Relaxed structures from a DFT study of the Si vacancy at the Si core of the basal 90° Shockley partial in SiC (P63mc)

They can include metastable forms and reference structures, such as a clean host or a free molecule. Learned potentials proposed many of the starting structures, and made any amorphous part.

The defect in the dipole's cell (C448Si447, charge +1, net moment 1 μB), relaxed in r2SCAN:
895
Lattice="19.5304 -20.1947 -1.4829 17.7455 20.1947 1.5496 0 0 12.3107" pbc="T T T"
C 7.005 -2.983 -0.081
Si 5.326 -2.256 -0.096
C 19.118 -17.959 -0.007
Si 20.915 -17.34 -0.016
C 15.717 -15.39 0.006
C 20.996 -15.447 0.003
Si 17.488 -14.778 0.008
Si 22.787 -14.827 0.005
C 17.513 -12.89 0.021
C 22.821 -12.922 0.028
Si 15.748 -12.262 0.022
Si 21.049 -12.283 0.027
Si 26.392 -12.32 0.049
C 10.431 -10.427 0.018
C 15.74 -10.387 0.035
C 21.053 -10.389 0.042
Si 13.965 -9.775 0.033
Si 19.274 -9.754 0.043
Si 24.616 -9.757 0.05
C 8.646 -7.961 0.003
C 13.939 -7.898 0.049
Si 10.418 -7.361 0.035
C 31.771 -5.259 0.045
Si 6.93 -4.857 -0.031
C 33.664 -2.767 0.03
Si 31.889 -2.065 0.027
C 26.398 -10.401 0.054
C 19.247 -7.86 0.058
C 24.605 -7.84 0.061
C 29.963 -7.818 0.058
Si 15.693 -7.254 0.058
Si 21.016 -7.233 0.061
Si 26.384 -7.198 0.064
C 10.408 -5.512 0.061
C 15.64 -5.372 0.08
C 20.961 -5.341 0.077
C 26.358 -5.276 0.075
Si 12.134 -4.819 0.082
Si 17.387 -4.725 0.082
Si 22.727 -4.701 0.08
Si 28.141 -4.63 0.052
C 12.08 -2.934 0.129
C 17.276 -2.833 0.101
C 22.619 -2.807 0.099
C 28.091 -2.65 0.057
Si 15.479 -2.217 0.116
Si 20.792 -2.192 0.098
Si 26.199 -2.114 0.106
C 15.261 -0.332 0.142
C 20.598 -0.308 0.113
C 32.18 -0.192 0.072
Si 18.784 0.323 0.112
Si 24.125 0.363 0.121
Si 10.316 -2.41 0.157
C 26.001 -0.24 0.166
Si 13.432 0.28 0.193
C 9.896 -0.576 0.455
C 8.306 -0.562 1.106
Si 7.885 -2.395 1.444
C 2.924 -0.317 1.43
Si 4.756 0.291 1.377
C 4.942 2.182 1.44
Si 6.783 2.765 1.444
Si 28.259 2.892 1.445
Si 18.268 -17.318 1.535
C 23.665 -15.472 1.54
C 18.344 -15.429 1.544
Si 14.854 -14.757 1.545
Si 20.125 -14.805 1.545
Si 7.765 -7.357 1.536
C 7.775 -5.501 1.522
C 4.427 -2.878 1.455
Si 2.703 -2.213 1.464
C 34.883 -0.272 1.546
Si 36.688 0.345 1.535
C 31.645 2.363 1.543
Si 33.411 2.93 1.55
C 6.827 4.674 1.499
C 28.231 4.778 1.494
Si 29.969 5.452 1.545
Si 10.428 10.438 1.548
C 15.791 12.324 1.54
C 21.098 12.28 1.538
Si 17.579 12.939 1.536
Si 22.871 12.881 1.536
Si 12.224 13.001 1.539
C 17.629 14.834 1.519
C 22.903 14.759 1.516
Si 14.068 15.522 1.525
Si 19.424 15.455 1.511
C 19.536 17.353 1.483
Si 17.792 18.005 1.492
C 14.867 -12.881 1.558
C 20.16 -12.908 1.563
C 25.493 -12.948 1.581
Si 13.099 -12.268 1.555
Si 18.393 -12.272 1.564
Si 23.717 -12.299 1.572
C 13.091 -10.404 1.567
C 18.392 -10.386 1.579
C 23.725 -10.394 1.585
Si 11.314 -9.811 1.561
Si 16.616 -9.757 1.578
Si 21.941 -9.757 1.584
Si 27.289 -9.757 1.597
C 11.3 -7.95 1.574
C 16.586 -7.87 1.595
C 21.922 -7.853 1.598
C 27.287 -7.827 1.601
Si 13.05 -7.297 1.59
Si 18.348 -7.239 1.599
Si 23.697 -7.22 1.602
Si 29.07 -7.19 1.6
C 13.014 -5.424 1.616
C 18.29 -5.353 1.617
C 23.654 -5.32 1.616
C 29.07 -5.247 1.597
Si 9.537 -4.921 1.602
Si 14.747 -4.75 1.624
Si 20.047 -4.715 1.619
Si 25.427 -4.664 1.622
Si 30.89 -4.646 1.593
C 19.932 -2.823 1.634
C 25.342 -2.76 1.648
C 30.914 -2.667 1.586
Si 29.063 -2.275 1.591
Si 18.124 -2.201 1.64
Si 23.487 -2.172 1.64
Si 34.645 -2.162 1.557
Si 21.46 0.334 1.642
Si 31.416 0.51 1.627
C 10.516 2.085 1.649
C 15.95 2.204 1.64
C 21.283 2.222 1.616
C 26.515 2.312 1.584
Si 12.311 2.77 1.645
Si 17.714 2.838 1.624
Si 23.025 2.863 1.604
C 12.244 4.675 1.603
C 17.626 4.727 1.599
C 22.946 4.744 1.582
Si 8.633 5.285 1.564
Si 14.028 5.335 1.599
Si 19.391 5.363 1.59
Si 24.692 5.399 1.562
C 8.641 7.219 1.558
C 13.997 7.245 1.577
C 19.346 7.257 1.573
C 24.658 7.273 1.558
C 29.963 7.317 1.563
Si 12.208 7.868 1.571
Si 17.564 7.883 1.573
Si 22.882 7.88 1.564
Si 28.19 7.91 1.553
C 12.206 9.786 1.556
C 17.55 9.776 1.558
C 22.863 9.754 1.556
Si 15.776 10.417 1.555
Si 21.093 10.392 1.553
Si 26.4 10.37 1.559
C 9.552 -3.091 1.667
C 14.649 -2.857 1.653
Si 12.864 -2.26 1.677
C 17.93 -0.316 1.65
C 23.297 -0.29 1.657
Si 16.114 0.311 1.67
Si 26.779 0.474 1.735
C 12.58 -0.376 1.759
Si 10.707 0.184 1.892
Si 29.19 0.454 2.671
Si 7.49 0.204 2.754
C 5.614 -0.363 2.888
Si 6.929 -4.858 3.047
C 7.004 -2.983 2.997
Si 5.325 -2.257 2.982
Si 2.072 0.323 2.982
C 7.689 2.102 2.973
C 2.248 2.215 3.001
C 29.068 2.334 3.002
Si 4.063 2.825 2.989
Si 5.938 5.329 3.04
Si 22.063 15.419 3.046
C 16.869 17.375 3.035
C 19.116 -17.962 3.071
Si 20.913 -17.342 3.062
C 15.704 -15.412 3.081
C 20.994 -15.448 3.08
Si 17.478 -14.79 3.085
Si 22.786 -14.828 3.083
C 17.508 -12.899 3.099
C 22.82 -12.922 3.106
Si 15.745 -12.265 3.1
Si 21.048 -12.285 3.105
Si 26.393 -12.32 3.127
C 10.43 -10.428 3.093
C 15.739 -10.389 3.113
C 21.053 -10.39 3.12
C 26.398 -10.402 3.132
Si 13.964 -9.775 3.11
Si 19.274 -9.756 3.121
Si 24.616 -9.757 3.128
C 8.646 -7.962 3.08
C 13.939 -7.898 3.127
C 19.247 -7.861 3.136
C 24.607 -7.84 3.139
C 29.967 -7.826 3.139
Si 10.417 -7.362 3.113
Si 15.693 -7.255 3.136
Si 21.017 -7.233 3.139
Si 26.386 -7.199 3.144
C 10.408 -5.512 3.139
C 31.793 -5.294 3.121
C 33.711 -2.795 3.1
C 28.133 -2.667 3.148
Si 31.955 -2.114 3.123
C 32.288 -0.239 3.092
Si 34.067 0.37 3.088
C 23.915 2.245 3.144
C 34.232 2.259 3.086
Si 9.55 2.691 3.141
Si 25.627 2.932 3.122
Si 30.806 2.977 3.075
C 9.535 4.626 3.12
C 14.944 4.713 3.142
C 20.292 4.733 3.129
C 25.58 4.794 3.096
C 30.831 4.836 3.089
Si 11.327 5.297 3.133
Si 16.719 5.356 3.134
Si 22.049 5.372 3.118
Si 27.336 5.416 3.053
C 11.316 7.223 3.112
C 16.677 7.256 3.115
C 22.007 7.257 3.105
C 27.315 7.288 3.081
Si 9.535 7.863 3.098
Si 14.889 7.879 3.113
Si 20.228 7.88 3.108
Si 25.536 7.889 3.093
C 9.537 9.789 3.087
C 14.881 9.783 3.096
C 20.21 9.765 3.095
C 25.518 9.754 3.096
Si 13.103 10.427 3.091
Si 18.44 10.406 3.093
Si 23.743 10.374 3.093
C 23.739 12.249 3.079
C 13.114 12.35 3.077
C 18.452 12.304 3.077
Si 20.231 12.918 3.073
Si 14.911 12.961 3.075
C 20.28 14.808 3.053
C 14.953 14.862 3.059
Si 16.763 15.476 3.055
C 15.64 -5.372 3.158
C 20.961 -5.341 3.154
C 26.364 -5.278 3.155
Si 12.134 -4.819 3.159
Si 17.386 -4.725 3.159
Si 22.727 -4.7 3.158
Si 28.154 -4.64 3.151
C 12.08 -2.934 3.206
C 17.275 -2.833 3.178
C 22.617 -2.806 3.172
Si 10.315 -2.41 3.234
Si 15.479 -2.217 3.193
Si 20.792 -2.192 3.171
Si 26.22 -2.106 3.193
C 15.261 -0.332 3.219
C 20.603 -0.307 3.174
Si 18.786 0.323 3.181
Si 24.126 0.364 3.204
C 13.254 2.173 3.195
C 18.624 2.215 3.163
Si 15.029 2.82 3.175
Si 20.378 2.847 3.151
C 25.995 -0.229 3.276
Si 13.432 0.28 3.27
C 9.896 -0.576 3.533
C 8.306 -0.562 4.183
C 29.663 -0.228 4.399
C 4.425 -2.878 4.534
Si 7.884 -2.395 4.522
Si 2.701 -2.213 4.544
C 2.922 -0.318 4.513
Si 4.755 0.291 4.457
C 4.942 2.182 4.519
Si 6.783 2.764 4.523
Si 18.257 -17.323 4.61
C 23.665 -15.473 4.618
C 18.339 -15.433 4.621
Si 14.847 -14.765 4.62
Si 20.121 -14.808 4.622
C 14.865 -12.885 4.634
C 20.158 -12.909 4.64
Si 13.099 -12.267 4.631
Si 18.391 -12.276 4.641
Si 23.717 -12.299 4.65
C 13.091 -10.403 4.645
Si 11.313 -9.813 4.638
Si 7.764 -7.358 4.614
C 7.774 -5.501 4.6
Si 34.656 -2.172 4.641
Si 29.216 -2.069 4.624
C 34.884 -0.28 4.632
Si 36.687 0.342 4.62
Si 31.441 0.395 4.6
C 31.61 2.285 4.609
Si 33.383 2.898 4.622
Si 28.201 2.98 4.568
C 6.827 4.674 4.577
C 28.207 4.835 4.593
Si 8.633 5.284 4.642
Si 24.687 5.413 4.637
Si 29.965 5.455 4.624
C 8.641 7.218 4.636
C 19.348 7.256 4.65
C 24.657 7.283 4.633
C 29.963 7.32 4.641
Si 12.21 7.867 4.649
Si 22.881 7.884 4.641
Si 28.188 7.908 4.628
C 12.208 9.785 4.633
C 17.551 9.776 4.635
C 22.861 9.756 4.633
Si 10.43 10.434 4.628
Si 15.776 10.416 4.633
Si 21.092 10.393 4.631
Si 26.399 10.369 4.636
C 15.791 12.322 4.617
C 21.096 12.281 4.615
Si 17.578 12.938 4.613
Si 22.869 12.881 4.614
Si 12.232 12.983 4.616
C 17.63 14.832 4.596
C 22.902 14.759 4.593
Si 14.087 15.501 4.601
Si 19.425 15.454 4.588
C 19.539 17.352 4.561
Si 17.797 18.003 4.57
C 18.002 19.898 4.556
C 25.493 -12.949 4.659
C 18.391 -10.388 4.655
C 23.725 -10.393 4.663
Si 16.615 -9.758 4.655
Si 21.942 -9.757 4.662
Si 27.29 -9.757 4.675
C 11.299 -7.951 4.651
C 16.586 -7.87 4.672
C 21.923 -7.853 4.676
C 27.29 -7.828 4.679
Si 13.05 -7.298 4.668
Si 18.348 -7.239 4.676
Si 23.698 -7.218 4.68
Si 29.074 -7.187 4.681
C 13.014 -5.424 4.694
C 18.289 -5.352 4.694
C 23.654 -5.318 4.692
C 29.085 -5.252 4.677
Si 9.537 -4.922 4.679
Si 14.747 -4.75 4.701
Si 20.046 -4.714 4.695
Si 25.429 -4.661 4.699
Si 30.917 -4.661 4.672
C 9.552 -3.091 4.745
C 14.649 -2.857 4.731
C 19.931 -2.821 4.708
C 25.341 -2.76 4.715
C 30.994 -2.763 4.656
Si 18.123 -2.2 4.715
Si 23.481 -2.167 4.712
C 17.932 -0.315 4.723
C 23.259 -0.287 4.721
Si 16.115 0.311 4.746
Si 21.443 0.335 4.711
C 10.516 2.085 4.727
C 15.951 2.204 4.717
C 21.273 2.224 4.69
C 26.462 2.365 4.676
Si 12.311 2.77 4.722
Si 17.715 2.838 4.7
Si 23.013 2.867 4.68
C 12.245 4.675 4.68
C 17.627 4.727 4.676
C 22.943 4.749 4.656
Si 14.029 5.334 4.676
Si 19.393 5.363 4.667
C 13.998 7.245 4.655
Si 17.565 7.882 4.65
Si 12.864 -2.26 4.755
C 12.58 -0.376 4.837
Si 26.67 0.527 4.909
Si 10.707 0.184 4.97
Si 7.491 0.204 5.832
Si 28.837 0.535 5.885
C 5.615 -0.363 5.966
C 19.108 -17.962 6.147
Si 20.908 -17.343 6.139
Si 6.929 -4.858 6.125
C 7.004 -2.983 6.075
Si 5.325 -2.257 6.061
Si 2.065 0.323 6.065
C 7.69 2.102 6.051
C 2.246 2.214 6.079
C 29.037 2.379 6.099
Si 4.062 2.824 6.067
Si 30.787 2.954 6.142
Si 5.937 5.329 6.118
Si 27.318 5.45 6.144
C 20.278 14.808 6.132
C 14.959 14.854 6.143
Si 22.062 15.419 6.125
Si 16.766 15.473 6.135
C 16.878 17.371 6.115
C 15.702 -15.411 6.157
C 20.992 -15.449 6.157
Si 17.476 -14.79 6.161
Si 22.785 -14.828 6.16
C 17.507 -12.898 6.177
C 22.82 -12.923 6.183
Si 15.745 -12.265 6.175
Si 21.048 -12.285 6.181
Si 26.393 -12.32 6.205
C 10.43 -10.426 6.174
C 15.739 -10.389 6.19
C 21.053 -10.39 6.196
C 26.399 -10.401 6.21
Si 13.964 -9.775 6.188
Si 19.274 -9.755 6.196
Si 24.618 -9.755 6.205
C 8.645 -7.961 6.159
C 13.939 -7.898 6.205
C 19.247 -7.86 6.212
C 24.609 -7.837 6.216
C 29.967 -7.828 6.219
Si 10.417 -7.362 6.19
Si 15.693 -7.254 6.213
Si 21.016 -7.232 6.216
Si 26.39 -7.19 6.219
C 10.408 -5.512 6.216
C 15.64 -5.371 6.235
C 20.96 -5.34 6.231
C 26.371 -5.267 6.227
C 31.798 -5.31 6.211
Si 12.134 -4.819 6.237
Si 17.387 -4.724 6.237
Si 22.725 -4.699 6.233
Si 28.162 -4.588 6.205
C 22.611 -2.804 6.244
C 33.716 -2.799 6.185
C 28.153 -2.611 6.172
Si 20.788 -2.188 6.246
Si 31.952 -2.141 6.192
C 32.229 -0.253 6.16
Si 34.029 0.365 6.163
C 18.622 2.216 6.241
C 23.881 2.25 6.226
C 34.218 2.251 6.16
Si 9.551 2.691 6.219
Si 20.375 2.848 6.23
Si 25.581 2.968 6.202
C 9.535 4.626 6.198
C 14.945 4.713 6.22
C 20.293 4.734 6.208
C 25.563 4.822 6.179
C 30.828 4.823 6.159
Si 11.328 5.297 6.211
Si 16.72 5.355 6.212
Si 22.049 5.373 6.198
C 11.317 7.224 6.19
C 16.678 7.255 6.192
C 22.008 7.259 6.184
C 27.307 7.31 6.164
Si 9.535 7.862 6.176
Si 14.89 7.878 6.191
Si 20.229 7.88 6.186
Si 25.53 7.897 6.174
C 9.538 9.787 6.166
C 14.883 9.782 6.175
C 20.21 9.765 6.173
C 25.514 9.759 6.175
Si 13.104 10.424 6.171
Si 18.439 10.406 6.171
Si 23.741 10.377 6.171
C 13.117 12.342 6.159
C 18.45 12.304 6.156
C 23.737 12.251 6.157
Si 20.23 12.918 6.151
Si 14.912 12.955 6.156
C 12.08 -2.934 6.284
C 17.276 -2.832 6.255
Si 10.316 -2.41 6.312
Si 15.48 -2.217 6.27
Si 26.207 -2.091 6.256
C 15.263 -0.331 6.296
C 20.591 -0.304 6.251
Si 13.433 0.28 6.347
Si 18.781 0.324 6.258
Si 24.041 0.361 6.288
C 13.255 2.173 6.273
Si 15.03 2.82 6.253
C 25.818 -0.24 6.359
C 9.896 -0.576 6.611
C 8.307 -0.562 7.261
C 29.603 -0.216 7.49
Si 4.755 0.291 7.535
C 4.425 -2.877 7.612
Si 7.885 -2.395 7.6
Si 2.7 -2.213 7.623
C 2.922 -0.318 7.591
C 4.942 2.181 7.597
Si 6.783 2.764 7.6
Si 28.181 3.017 7.641
C 19.536 17.353 7.642
C 17.989 19.898 7.645
Si 18.258 -17.319 7.685
C 23.664 -15.473 7.695
C 18.342 -15.429 7.698
Si 14.851 -14.758 7.696
Si 20.123 -14.806 7.698
C 14.866 -12.88 7.711
C 20.159 -12.908 7.717
C 25.493 -12.948 7.736
Si 13.099 -12.267 7.708
Si 18.393 -12.271 7.716
Si 23.717 -12.299 7.726
C 13.09 -10.403 7.723
C 18.392 -10.385 7.731
C 23.725 -10.393 7.74
Si 11.313 -9.811 7.717
Si 16.616 -9.757 7.732
Si 21.941 -9.757 7.739
C 11.299 -7.95 7.73
C 16.586 -7.869 7.749
Si 7.765 -7.357 7.692
Si 13.05 -7.297 7.746
C 7.775 -5.501 7.678
C 29.076 -5.238 7.745
Si 30.904 -4.646 7.746
C 30.968 -2.746 7.733
Si 34.631 -2.165 7.729
Si 29.178 -2.064 7.683
C 34.824 -0.271 7.728
Si 36.658 0.345 7.704
Si 31.373 0.41 7.671
C 31.603 2.288 7.678
C 26.433 2.398 7.735
Si 33.376 2.899 7.695
C 6.827 4.674 7.655
C 22.94 4.751 7.742
C 28.197 4.86 7.678
Si 8.633 5.285 7.719
Si 19.393 5.363 7.746
Si 24.684 5.414 7.729
Si 29.963 5.457 7.696
C 8.641 7.218 7.714
C 13.998 7.245 7.733
C 19.348 7.256 7.728
C 24.657 7.284 7.72
C 29.964 7.322 7.715
Si 12.21 7.868 7.728
Si 17.565 7.882 7.729
Si 22.88 7.884 7.722
Si 28.188 7.911 7.711
C 12.209 9.786 7.713
C 17.551 9.776 7.714
C 22.86 9.757 7.712
Si 10.43 10.435 7.706
Si 15.775 10.416 7.713
Si 21.091 10.393 7.709
Si 26.398 10.37 7.715
C 15.789 12.323 7.7
C 21.096 12.281 7.694
Si 17.577 12.939 7.694
Si 22.869 12.882 7.692
Si 12.233 12.98 7.701
C 17.628 14.834 7.679
C 22.901 14.759 7.672
Si 14.085 15.497 7.684
Si 19.423 15.455 7.668
Si 17.791 18.003 7.654
Si 27.29 -9.753 7.752
C 21.921 -7.854 7.752
C 27.289 -7.824 7.756
Si 18.348 -7.239 7.754
Si 23.696 -7.219 7.756
Si 29.069 -7.174 7.752
C 13.015 -5.424 7.772
C 18.29 -5.352 7.772
C 23.65 -5.32 7.768
Si 9.537 -4.922 7.757
Si 14.748 -4.75 7.779
Si 20.047 -4.713 7.773
Si 25.423 -4.664 7.767
C 9.553 -3.091 7.822
C 14.65 -2.857 7.808
C 19.933 -2.819 7.788
C 25.32 -2.77 7.776
Si 12.865 -2.26 7.832
Si 18.125 -2.199 7.794
Si 23.467 -2.165 7.785
C 17.933 -0.313 7.804
C 23.207 -0.287 7.815
Si 16.115 0.311 7.825
Si 21.419 0.335 7.799
C 10.517 2.085 7.805
C 15.951 2.204 7.795
C 21.265 2.225 7.775
Si 12.312 2.77 7.8
Si 17.715 2.838 7.78
Si 23.005 2.869 7.766
C 12.245 4.675 7.758
C 17.627 4.727 7.754
Si 14.029 5.334 7.754
C 12.581 -0.376 7.914
Si 26.563 0.545 7.907
Si 10.708 0.185 8.047
Si 7.492 0.204 8.909
Si 28.682 0.57 8.877
C 5.616 -0.363 9.043
Si 5.326 -2.256 9.138
Si 2.063 0.324 9.139
C 7.69 2.102 9.129
C 29.043 2.376 9.147
Si 4.061 2.825 9.144
C 19.108 -17.958 9.224
Si 20.909 -17.341 9.216
C 15.725 -15.376 9.236
C 20.993 -15.447 9.234
Si 17.491 -14.772 9.239
Si 22.785 -14.827 9.238
C 8.646 -7.96 9.236
Si 6.93 -4.857 9.202
C 7.005 -2.983 9.152
C 28.097 -2.631 9.233
C 2.244 2.215 9.155
C 34.217 2.266 9.237
Si 30.797 2.964 9.212
C 30.829 4.83 9.232
Si 5.937 5.329 9.195
Si 27.323 5.441 9.236
C 9.537 9.789 9.244
Si 18.439 10.407 9.25
Si 23.741 10.376 9.249
C 13.115 12.348 9.247
C 18.451 12.305 9.235
C 23.738 12.251 9.235
Si 20.23 12.918 9.23
Si 14.909 12.961 9.24
C 20.278 14.809 9.211
C 14.952 14.862 9.231
Si 22.062 15.419 9.203
Si 16.759 15.479 9.217
C 16.862 17.379 9.201
C 17.515 -12.886 9.255
C 22.82 -12.922 9.26
Si 15.748 -12.262 9.253
Si 21.049 -12.284 9.259
Si 26.392 -12.319 9.282
C 10.431 -10.426 9.253
C 15.74 -10.387 9.267
C 21.053 -10.389 9.274
C 26.398 -10.4 9.287
Si 13.965 -9.775 9.266
Si 19.274 -9.754 9.274
Si 24.616 -9.755 9.282
C 13.939 -7.898 9.283
C 19.246 -7.859 9.29
C 24.606 -7.839 9.293
C 29.963 -7.818 9.294
Si 10.418 -7.361 9.268
Si 15.693 -7.254 9.291
Si 21.016 -7.232 9.293
Si 26.385 -7.19 9.295
C 10.408 -5.512 9.294
C 15.64 -5.371 9.313
C 20.96 -5.34 9.309
C 26.36 -5.272 9.302
C 31.776 -5.275 9.301
Si 12.134 -4.819 9.315
Si 17.387 -4.724 9.315
Si 22.726 -4.7 9.312
Si 28.143 -4.587 9.27
C 17.277 -2.832 9.334
C 22.615 -2.805 9.329
C 33.666 -2.766 9.273
Si 15.48 -2.217 9.348
Si 20.789 -2.189 9.33
Si 26.175 -2.103 9.305
Si 31.881 -2.086 9.285
C 20.589 -0.305 9.345
C 32.07 -0.19 9.312
Si 18.78 0.323 9.344
Si 33.964 0.39 9.268
C 18.62 2.215 9.323
C 23.89 2.247 9.31
Si 9.551 2.691 9.296
Si 15.029 2.82 9.331
Si 20.373 2.848 9.313
Si 25.603 2.942 9.292
C 9.535 4.626 9.276
C 14.945 4.713 9.298
C 20.291 4.734 9.289
C 25.57 4.805 9.274
Si 11.328 5.298 9.288
Si 16.72 5.355 9.29
Si 22.047 5.374 9.28
C 11.316 7.224 9.268
C 16.677 7.256 9.27
C 22.007 7.259 9.264
C 27.309 7.304 9.251
Si 9.535 7.864 9.254
Si 14.89 7.879 9.269
Si 20.228 7.88 9.265
Si 25.532 7.896 9.258
C 14.881 9.783 9.254
C 20.21 9.765 9.251
C 25.515 9.758 9.255
Si 13.103 10.427 9.253
C 12.08 -2.934 9.361
Si 10.316 -2.41 9.389
C 15.263 -0.331 9.375
C 25.794 -0.252 9.403
Si 13.433 0.28 9.425
Si 24.033 0.356 9.36
C 13.254 2.173 9.351
C 9.896 -0.576 9.688
C 8.307 -0.562 10.338
Si 4.756 0.291 10.61
C 4.426 -2.877 10.689
Si 7.885 -2.395 10.677
Si 2.702 -2.212 10.698
C 2.924 -0.317 10.664
C 28.567 -0.088 10.7
C 4.942 2.182 10.673
Si 6.783 2.765 10.677
Si 28.227 2.963 10.714
C 6.827 4.674 10.732
C 22.902 14.759 10.749
Si 19.423 15.456 10.746
C 19.533 17.355 10.72
Si 17.787 18.006 10.731
C 17.984 19.9 10.716
Si 18.268 -17.315 10.769
C 23.665 -15.472 10.773
C 18.346 -15.425 10.777
Si 20.126 -14.804 10.778
Si 14.861 -14.749 10.777
C 14.868 -12.876 10.791
C 20.161 -12.906 10.795
C 25.493 -12.948 10.814
Si 13.099 -12.268 10.787
Si 18.396 -12.268 10.796
Si 23.717 -12.299 10.804
C 13.09 -10.404 10.801
C 18.393 -10.383 10.811
C 23.724 -10.393 10.818
Si 11.314 -9.811 10.795
Si 16.616 -9.756 10.81
Si 21.941 -9.757 10.817
Si 27.288 -9.754 10.829
C 11.3 -7.949 10.807
C 16.586 -7.869 10.827
C 21.921 -7.853 10.83
C 27.286 -7.824 10.833
Si 7.765 -7.357 10.77
Si 13.051 -7.297 10.823
Si 18.348 -7.239 10.832
Si 23.696 -7.219 10.833
Si 29.065 -7.174 10.828
C 7.775 -5.501 10.755
C 13.015 -5.424 10.849
C 23.652 -5.32 10.848
C 29.056 -5.229 10.821
Si 9.538 -4.921 10.834
Si 25.425 -4.663 10.846
Si 30.857 -4.59 10.822
C 30.853 -2.617 10.819
Si 34.624 -2.156 10.8
Si 28.957 -1.986 10.787
C 34.828 -0.264 10.791
Si 36.66 0.349 10.772
C 26.514 2.295 10.809
C 31.676 2.407 10.767
Si 23.013 2.866 10.845
Si 33.422 2.949 10.776
C 12.245 4.675 10.836
C 17.626 4.727 10.833
C 22.942 4.748 10.821
C 28.213 4.82 10.765
Si 8.633 5.285 10.797
Si 14.028 5.335 10.832
Si 19.391 5.363 10.825
Si 24.687 5.407 10.809
Si 29.967 5.453 10.774
C 8.64 7.219 10.791
C 13.997 7.245 10.811
C 19.347 7.257 10.806
C 24.657 7.279 10.799
C 29.964 7.319 10.793
Si 12.209 7.869 10.805
Si 17.564 7.883 10.806
Si 22.881 7.883 10.801
Si 28.189 7.911 10.791
C 12.206 9.787 10.792
C 17.55 9.776 10.792
C 22.861 9.756 10.79
Si 10.428 10.44 10.783
Si 15.775 10.418 10.79
Si 21.092 10.392 10.787
Si 26.4 10.37 10.793
C 15.79 12.324 10.779
C 21.097 12.28 10.771
Si 17.578 12.94 10.772
Si 22.87 12.881 10.77
Si 12.225 12.999 10.784
C 17.627 14.836 10.757
Si 14.064 15.521 10.765
C 18.29 -5.352 10.85
Si 14.748 -4.75 10.857
Si 20.047 -4.714 10.852
C 9.553 -3.091 10.9
C 14.649 -2.857 10.886
C 19.933 -2.821 10.868
C 25.336 -2.763 10.869
Si 12.865 -2.26 10.91
Si 18.125 -2.2 10.874
Si 23.477 -2.169 10.871
C 17.931 -0.315 10.887
C 23.244 -0.29 10.911
Si 16.114 0.311 10.905
Si 21.437 0.333 10.888
Si 26.716 0.417 10.883
Si 31.348 0.601 10.918
C 10.517 2.085 10.882
C 15.95 2.204 10.874
C 21.273 2.223 10.856
Si 12.311 2.77 10.878
Si 17.714 2.838 10.859
C 12.581 -0.376 10.992
Si 10.708 0.185 11.125
C 29.515 0.77 11.491
Si 7.491 0.204 11.986
C 5.616 -0.363 12.12
C 29.157 2.17 12.141
Si 2.068 0.324 12.211
C 7.69 2.103 12.206
C 2.246 2.215 12.232
Si 4.062 2.825 12.221
Si 34.018 0.388 12.344
C 34.229 2.271 12.321
Si 25.641 2.907 12.349
Si 30.835 3.001 12.298
C 25.585 4.778 12.337
C 30.833 4.848 12.319
Si 5.937 5.329 12.272
Si 27.333 5.426 12.305
C 11.315 7.224 12.345
C 16.676 7.256 12.348
C 22.005 7.257 12.341
C 27.312 7.294 12.326
Si 9.534 7.864 12.331
Si 14.888 7.879 12.346
Si 20.228 7.88 12.342
Si 25.535 7.893 12.333
C 9.536 9.79 12.321
C 14.88 9.784 12.331
C 20.21 9.765 12.328
C 25.518 9.756 12.332
Si 13.102 10.429 12.328
Si 18.44 10.407 12.327
Si 23.743 10.375 12.326
C 23.739 12.25 12.312
C 18.453 12.304 12.311
C 13.114 12.353 12.319
Si 20.232 12.918 12.307
Si 14.909 12.966 12.313
C 20.28 14.808 12.287
C 14.948 14.87 12.302
Si 22.063 15.419 12.28
Si 16.757 15.481 12.292
C 16.856 17.382 12.275
C 13.254 2.173 12.428
C 18.623 2.215 12.4
C 23.919 2.242 12.38
Si 9.551 2.691 12.374
Si 15.028 2.82 12.409
Si 20.377 2.847 12.389
C 9.535 4.626 12.353
C 14.944 4.713 12.376
C 20.291 4.733 12.366
Si 11.327 5.297 12.366
Si 16.718 5.356 12.368
Si 22.047 5.372 12.356
C 17.994 19.9 13.783
